Relaxed crystal structures

CaZr2N2 (P-3m1), relaxed in r2SCAN:
{"group": "P-3m1", "cell": {"a": 3.335, "c": 8.222}, "sites": [["Ca", "1a", 0, 0, 0], ["N", "2d", "1/3", "2/3", 0.1981], ["Zr", "2d", "2/3", "1/3", 0.3263]]}

CaZr2N2 (R-3m), relaxed in r2SCAN:
{"group": "R-3m", "cell": {"a": 3.328, "c": 24.599}, "sites": [["Ca", "3a", 0, 0, 0], ["N", "6c", 0, 0, 0.3993], ["Zr", "6c", 0, 0, 0.2233]]}
